Relaxed structures from a DFT study of BH adsorbed on Ru(10-15)

They can include metastable forms and reference structures, such as a clean host or a free molecule. Learned potentials proposed many of the starting structures, and made any amorphous part.

A slab (BHRu80), relaxed in rev-vdW-DF2 with the first 40 atoms held:
82
Lattice="12.5651 0 0 -1.1695 10.7792 0 0 0 22.5" pbc="T T F"
Ru 6.883 0.747 6
Ru 6.591 3.442 6
Ru 6.299 6.136 6
Ru 6.006 8.831 6
Ru 0.308 0.034 6.134
Ru 0.016 2.728 6.134
Ru -0.276 5.423 6.134
Ru -0.569 8.118 6.134
Ru 4.544 1.856 6.804
Ru 4.252 4.551 6.804
Ru 3.96 7.246 6.804
Ru 3.667 9.941 6.804
Ru 10.535 1.143 6.937
Ru 10.242 3.838 6.937
Ru 9.95 6.533 6.937
Ru 9.657 9.227 6.937
Ru 2.498 0.271 7.607
Ru 2.205 2.966 7.607
Ru 1.913 5.661 7.607
Ru 1.621 8.355 7.607
Ru 8.196 2.252 7.741
Ru 7.903 4.947 7.741
Ru 7.611 7.642 7.741
Ru 7.318 10.337 7.741
Ru 0.159 1.381 8.411
Ru -0.134 4.075 8.411
Ru -0.426 6.77 8.411
Ru -0.718 9.465 8.411
Ru 6.149 0.667 8.544
Ru 5.857 3.362 8.544
Ru 5.564 6.057 8.544
Ru 5.272 8.752 8.544
Ru 10.385 2.49 9.214
Ru 10.092 5.185 9.214
Ru 9.8 7.88 9.214
Ru 9.508 10.574 9.214
Ru 3.81 1.777 9.348
Ru 3.518 4.471 9.348
Ru 3.225 7.166 9.348
Ru 2.933 9.861 9.348
Ru 8.348 0.907 10.007
Ru 8.043 3.594 9.997
Ru 7.753 6.293 10.008
Ru 7.452 8.999 9.993
Ru 1.765 0.192 10.112
Ru 1.476 2.878 10.108
Ru 1.184 5.581 10.12
Ru 0.89 8.273 10.121
Ru 6.002 2.015 10.799
Ru 5.715 4.714 10.801
Ru 5.42 7.404 10.805
Ru 5.124 10.101 10.797
Ru 11.965 1.299 10.938
Ru 11.682 3.993 10.939
Ru 11.393 6.691 10.945
Ru 11.098 9.375 10.939
Ru 3.928 0.43 11.64
Ru 3.632 3.116 11.649
Ru 3.342 5.821 11.643
Ru 9.628 2.408 11.735
Ru 9.042 7.831 11.724
Ru 3.05 8.508 11.652
Ru 8.751 10.491 11.733
Ru 9.339 5.082 11.767
Ru 1.569 1.529 12.325
Ru 1.323 4.212 12.314
Ru 1 6.919 12.344
Ru 0.712 9.622 12.326
Ru 7.554 0.822 12.471
Ru 7.247 3.508 12.474
Ru 6.962 6.211 12.503
Ru 6.661 8.914 12.473
Ru 11.9 2.654 13.087
Ru 11.62 5.311 13.108
Ru 11.009 10.744 13.091
Ru 5.317 1.941 13.233
Ru 5.021 4.633 13.228
B 9.817 6.541 13.241
Ru 4.731 7.334 13.233
Ru 11.317 8.055 13.155
Ru 4.437 10.028 13.229
H 10.184 7.169 14.354

A slab (BHRu80), relaxed in rev-vdW-DF2 with the first 40 atoms held:
82
Lattice="12.5651 0 0 -1.1695 10.7792 0 0 0 22.5" pbc="T T F"
Ru 6.883 0.747 6
Ru 6.591 3.442 6
Ru 6.299 6.136 6
Ru 6.006 8.831 6
Ru 0.308 0.034 6.134
Ru 0.016 2.728 6.134
Ru -0.276 5.423 6.134
Ru -0.569 8.118 6.134
Ru 4.544 1.856 6.804
Ru 4.252 4.551 6.804
Ru 3.96 7.246 6.804
Ru 3.667 9.941 6.804
Ru 10.535 1.143 6.937
Ru 10.242 3.838 6.937
Ru 9.95 6.533 6.937
Ru 9.657 9.227 6.937
Ru 2.498 0.271 7.607
Ru 2.205 2.966 7.607
Ru 1.913 5.661 7.607
Ru 1.621 8.355 7.607
Ru 8.196 2.252 7.741
Ru 7.903 4.947 7.741
Ru 7.611 7.642 7.741
Ru 7.318 10.337 7.741
Ru 0.159 1.381 8.411
Ru -0.134 4.075 8.411
Ru -0.426 6.77 8.411
Ru -0.718 9.465 8.411
Ru 6.149 0.667 8.544
Ru 5.857 3.362 8.544
Ru 5.564 6.057 8.544
Ru 5.272 8.752 8.544
Ru 10.385 2.49 9.214
Ru 10.092 5.185 9.214
Ru 9.8 7.88 9.214
Ru 9.508 10.574 9.214
Ru 3.81 1.777 9.348
Ru 3.518 4.471 9.348
Ru 3.225 7.166 9.348
Ru 2.933 9.861 9.348
Ru 8.323 0.892 9.994
Ru 8.043 3.6 9.996
Ru 7.736 6.303 9.995
Ru 7.47 8.99 10.007
Ru 1.77 0.191 10.116
Ru 1.473 2.886 10.126
Ru 1.181 5.581 10.124
Ru 0.89 8.276 10.115
Ru 6.012 2.031 10.82
Ru 5.72 4.698 10.821
Ru 5.411 7.41 10.801
Ru 5.119 10.094 10.804
Ru 11.973 1.303 10.943
Ru 11.686 3.994 10.931
Ru 11.391 6.684 10.942
Ru 11.087 9.383 10.943
Ru 3.043 8.509 11.648
Ru 3.93 0.434 11.655
Ru 9.652 2.35 11.691
Ru 3.632 3.124 11.654
Ru 9.348 5.164 11.691
Ru 3.34 5.805 11.659
Ru 9.041 7.793 11.735
Ru 8.747 10.495 11.734
Ru 1.579 1.523 12.334
Ru 1.256 4.227 12.34
Ru 0.995 6.931 12.333
Ru 0.694 9.619 12.327
Ru 7.535 0.791 12.475
Ru 6.945 6.236 12.474
Ru 6.679 8.906 12.471
Ru 7.348 3.525 12.573
Ru 11.788 2.676 13.108
Ru 11.503 5.304 13.108
Ru 11.31 8.043 13.088
Ru 11.018 10.739 13.089
Ru 5.322 1.939 13.242
Ru 5.029 4.639 13.243
Ru 4.724 7.328 13.234
Ru 4.433 10.025 13.236
B 9.653 3.773 13.272
H 8.633 3.662 14.079

A slab (BHRu80), relaxed in rev-vdW-DF2 with the first 40 atoms held:
82
Lattice="12.5651 0 0 -1.1695 10.7792 0 0 0 22.5" pbc="T T F"
Ru 6.883 0.747 6
Ru 6.591 3.442 6
Ru 6.299 6.136 6
Ru 6.006 8.831 6
Ru 0.308 0.034 6.134
Ru 0.016 2.728 6.134
Ru -0.276 5.423 6.134
Ru -0.569 8.118 6.134
Ru 4.544 1.856 6.804
Ru 4.252 4.551 6.804
Ru 3.96 7.246 6.804
Ru 3.667 9.941 6.804
Ru 10.535 1.143 6.937
Ru 10.242 3.838 6.937
Ru 9.95 6.533 6.937
Ru 9.657 9.227 6.937
Ru 2.498 0.271 7.607
Ru 2.205 2.966 7.607
Ru 1.913 5.661 7.607
Ru 1.621 8.355 7.607
Ru 8.196 2.252 7.741
Ru 7.903 4.947 7.741
Ru 7.611 7.642 7.741
Ru 7.318 10.337 7.741
Ru 0.159 1.381 8.411
Ru -0.134 4.075 8.411
Ru -0.426 6.77 8.411
Ru -0.718 9.465 8.411
Ru 6.149 0.667 8.544
Ru 5.857 3.362 8.544
Ru 5.564 6.057 8.544
Ru 5.272 8.752 8.544
Ru 10.385 2.49 9.214
Ru 10.092 5.185 9.214
Ru 9.8 7.88 9.214
Ru 9.508 10.574 9.214
Ru 3.81 1.777 9.348
Ru 3.518 4.471 9.348
Ru 3.225 7.166 9.348
Ru 2.933 9.861 9.348
Ru 8.334 0.911 10
Ru 8.056 3.601 10.008
Ru 7.751 6.288 10
Ru 7.463 8.99 10.006
Ru 1.768 0.192 10.121
Ru 1.473 2.888 10.111
Ru 1.183 5.578 10.112
Ru 0.89 8.276 10.122
Ru 5.999 2.017 10.798
Ru 5.708 4.708 10.798
Ru 5.425 7.412 10.807
Ru 5.133 10.094 10.806
Ru 11.972 1.294 10.944
Ru 11.671 3.993 10.947
Ru 11.385 6.693 10.944
Ru 11.101 9.384 10.929
Ru 3.63 3.118 11.646
Ru 3.046 8.513 11.65
Ru 3.925 0.421 11.653
Ru 9.627 2.405 11.737
Ru 9.334 5.105 11.737
Ru 3.338 5.818 11.651
Ru 9.051 7.773 11.738
Ru 8.754 10.519 11.738
Ru 1.599 1.551 12.322
Ru 1.281 4.229 12.327
Ru 1.016 6.908 12.322
Ru 0.685 9.617 12.335
Ru 7.539 0.831 12.474
Ru 7.26 3.516 12.47
Ru 6.955 6.198 12.475
Ru 6.692 8.906 12.515
Ru 11.903 2.643 13.087
Ru 11.607 5.36 13.087
Ru 11.247 8.049 13.096
Ru 10.958 10.72 13.096
Ru 5.314 1.94 13.232
Ru 5.021 4.635 13.232
Ru 4.734 7.329 13.232
Ru 4.441 10.027 13.232
B 9.255 9.184 13.396
H 8.881 9.146 14.557
